Relaxed structures from a DFT study of Ir(acac)2 adsorbed on Si-terminated IrSi(011) (axes b < a < c)

They can include metastable forms and reference structures, such as a clean host or a free molecule. Learned potentials proposed many of the starting structures, and made any amorphous part.

A slab (C10H14Ir49O4Si48), relaxed in rev-vdW-DF2 with the first 48 atoms held:
125
Lattice="13.176 0 0 -5.5698 11.9409 0 0 0 25" pbc="T T F"
Si 6.923 2.416 6
Si -0.296 2.818 6
Si 2.237 5.401 6
Si 8.194 5.803 6
Si -2.449 8.386 6
Si 3.507 8.788 6
Si 6.04 11.371 6
Si -1.179 11.774 6
Ir 0.398 0.6 6.788
Ir 4.62 2.107 6.788
Ir 8.888 3.585 6.788
Ir -0.066 5.092 6.788
Ir 4.201 6.571 6.788
Ir 8.423 8.078 6.788
Ir -0.485 9.556 6.788
Ir 3.737 11.063 6.788
Ir 6.696 0.194 7.05
Ir 10.963 1.672 7.05
Ir 2.009 3.179 7.05
Ir 6.277 4.657 7.05
Ir -2.677 6.164 7.05
Ir 1.59 7.643 7.05
Ir 5.812 9.15 7.05
Ir -3.096 10.628 7.05
Si 2.703 0.961 7.837
Si 8.66 1.364 7.837
Si 11.193 3.947 7.837
Si 3.973 4.349 7.837
Si 6.506 6.932 7.837
Si -0.713 7.334 7.837
Si 1.82 9.917 7.837
Si 7.777 10.319 7.837
Si 12.434 0.724 8.916
Si 5.215 1.126 8.916
Si 7.747 3.709 8.916
Si 0.528 4.111 8.916
Si 3.061 6.694 8.916
Si 9.018 7.096 8.916
Si -1.625 9.68 8.916
Si 4.331 10.082 8.916
Ir 10.131 0.415 9.704
Ir 1.222 1.894 9.704
Ir 5.444 3.401 9.704
Ir 9.712 4.879 9.704
Ir 0.758 6.386 9.704
Ir 5.025 7.864 9.704
Ir -3.929 9.371 9.704
Ir 0.339 10.849 9.704
Ir 7.522 1.507 9.915
Ir -1.36 3.009 9.943
Ir 2.825 4.48 9.894
Ir 7.115 5.964 9.89
Ir -1.844 7.485 9.921
Ir 2.425 8.95 9.937
Ir 6.641 10.456 9.917
Ir -2.261 11.923 9.903
Si 3.523 2.255 10.733
Si 9.505 2.656 10.722
Si -1.194 5.297 10.749
Si 4.803 5.638 10.706
Si 7.314 8.237 10.745
Si 2.622 11.237 10.736
Si -4.543 11.595 10.742
Si 0.152 8.607 10.775
Si 1.435 5.462 11.795
Si 0.138 2.057 11.873
Si 6.096 2.486 11.925
Si 8.605 5.12 11.873
Si 3.913 8.095 11.881
Si -3.24 8.458 11.881
Si -0.783 11.101 11.885
Si 5.25 11.419 11.884
Ir 2.165 3.238 12.53
Ir 6.274 4.828 12.479
Ir 6.835 0.271 12.586
Ir 10.968 1.825 12.557
Ir -2.502 6.236 12.631
Ir 1.638 7.764 12.649
Ir 5.958 9.207 12.605
Ir -3.087 10.809 12.584
Ir -0.465 4.215 12.708
Ir 4.167 1.34 12.796
Ir 8.358 2.872 12.773
Ir 3.675 5.816 12.807
Ir 8.008 7.294 12.801
Ir -1.011 8.848 12.807
Ir 3.303 10.284 12.785
Ir 7.484 11.817 12.777
Si 9.098 0.629 13.399
Si 10.359 4.011 13.395
Si 5.67 6.966 13.403
Si 8.224 9.582 13.414
Si 0.978 9.981 13.414
Si 1.857 1.032 13.622
Si 4.42 3.613 13.609
Si -0.464 6.737 13.728
Ir 1.29 5.442 14.276
H 3.247 8.238 15.217
O 1.734 1.219 15.321
O 4.672 3.66 15.313
H 7.34 3.885 15.428
O 0.936 3.783 15.509
O 2.76 5.62 15.783
H 7.832 10.948 15.932
C 5.411 4.496 16.039
H -1.767 4.458 16.062
C 3.734 6.364 16.099
C 3.539 7.843 16.208
C 0.818 1.019 16.257
C 0.058 3.401 16.332
C 6.767 3.976 16.373
C 5.007 5.768 16.398
H 4.439 8.367 16.552
C -4.888 11.553 16.738
C 0.042 2.037 16.767
H 6.685 2.961 16.789
C -0.982 4.354 16.834
H 5.735 6.382 16.93
H 2.695 8.049 16.885
H -3.894 11.124 16.932
H -0.54 5.351 16.972
H 7.311 4.63 17.065
H -0.676 1.77 17.542
H 7.66 11.48 17.634
H -1.453 4.003 17.76

A slab (C10H14Ir49O4Si48), relaxed in rev-vdW-DF2 with the first 48 atoms held:
125
Lattice="13.176 0 0 -5.5698 11.9409 0 0 0 25" pbc="T T F"
Si 6.923 2.416 6
Si -0.296 2.818 6
Si 2.237 5.401 6
Si 8.194 5.803 6
Si -2.449 8.386 6
Si 3.507 8.788 6
Si 6.04 11.371 6
Si -1.179 11.774 6
Ir 0.398 0.6 6.788
Ir 4.62 2.107 6.788
Ir 8.888 3.585 6.788
Ir -0.066 5.092 6.788
Ir 4.201 6.571 6.788
Ir 8.423 8.078 6.788
Ir -0.485 9.556 6.788
Ir 3.737 11.063 6.788
Ir 6.696 0.194 7.05
Ir 10.963 1.672 7.05
Ir 2.009 3.179 7.05
Ir 6.277 4.657 7.05
Ir -2.677 6.164 7.05
Ir 1.59 7.643 7.05
Ir 5.812 9.15 7.05
Ir -3.096 10.628 7.05
Si 2.703 0.961 7.837
Si 8.66 1.364 7.837
Si 11.193 3.947 7.837
Si 3.973 4.349 7.837
Si 6.506 6.932 7.837
Si -0.713 7.334 7.837
Si 1.82 9.917 7.837
Si 7.777 10.319 7.837
Si 12.434 0.724 8.916
Si 5.215 1.126 8.916
Si 7.747 3.709 8.916
Si 0.528 4.111 8.916
Si 3.061 6.694 8.916
Si 9.018 7.096 8.916
Si -1.625 9.68 8.916
Si 4.331 10.082 8.916
Ir 10.131 0.415 9.704
Ir 1.222 1.894 9.704
Ir 5.444 3.401 9.704
Ir 9.712 4.879 9.704
Ir 0.758 6.386 9.704
Ir 5.025 7.864 9.704
Ir -3.929 9.371 9.704
Ir 0.339 10.849 9.704
Ir 7.517 1.516 9.897
Ir 7.125 5.951 9.904
Ir -1.864 7.467 9.897
Ir -2.267 11.918 9.896
Ir -1.343 3.027 10.013
Ir 2.834 4.464 10.03
Ir 2.452 8.99 9.972
Ir 6.626 10.43 9.985
Si 3.518 2.229 10.734
Si 9.509 2.65 10.728
Si -1.234 5.302 10.746
Si 4.891 5.614 10.672
Si 7.311 8.214 10.745
Si 0.107 8.636 10.695
Si 2.595 11.284 10.67
Si -4.546 11.598 10.692
Si 1.309 5.323 11.822
Si 3.94 7.956 11.794
Si 0.083 2.035 11.887
Si 6.098 2.417 11.863
Si 8.556 5.076 11.887
Si -3.302 8.339 11.89
Si -0.795 10.996 11.898
Si 5.194 11.334 11.889
Ir 1.603 7.674 12.422
Ir 6.805 0.181 12.515
Ir -3.107 10.679 12.502
Ir 10.908 1.717 12.587
Ir 6.236 4.766 12.588
Ir 3.534 5.688 12.601
Ir -2.551 6.165 12.623
Ir -1.032 8.75 12.733
Ir 3.205 10.056 12.688
Ir 7.45 11.705 12.73
Ir 4.142 1.265 12.783
Ir 8.322 2.811 12.755
Ir 7.895 7.241 12.812
Ir 5.801 9.137 12.842
Ir 2.046 3.193 12.902
Ir -0.555 4.183 12.858
Si 8.99 0.539 13.321
Si 1.829 0.867 13.369
Si 4.427 3.533 13.397
Si 10.266 3.949 13.417
Si -0.289 6.603 13.44
Si 8.176 9.501 13.396
Si 5.524 6.841 13.509
Si 0.925 9.87 13.533
Ir 2.562 6.802 14.842
C 4.914 8.886 14.799
C 3.604 9.62 14.784
C 0.205 4.63 14.856
O 0.579 6.081 14.902
O 4.609 7.398 14.937
C 1.345 3.659 14.961
O 1.21 9.537 15.175
H 0.902 2.71 15.292
H 3.712 10.57 15.339
C 2.415 8.854 15.385
C 2.537 3.926 15.765
O 3.089 5.059 15.93
H -1.645 5.157 15.869
H 6.76 8.626 15.913
C 5.853 9.247 15.939
H 6.148 10.302 15.851
H 2.958 1.817 16.044
H -1.196 3.43 15.995
C -0.804 4.457 15.983
C 3.136 2.781 16.538
H 4.214 2.93 16.685
H -0.308 4.664 16.95
C 2.502 8.607 16.9
H 5.355 9.099 16.912
H 1.633 8.024 17.243
H 3.426 8.102 17.206
H 2.45 9.589 17.404
H 2.655 2.753 17.531
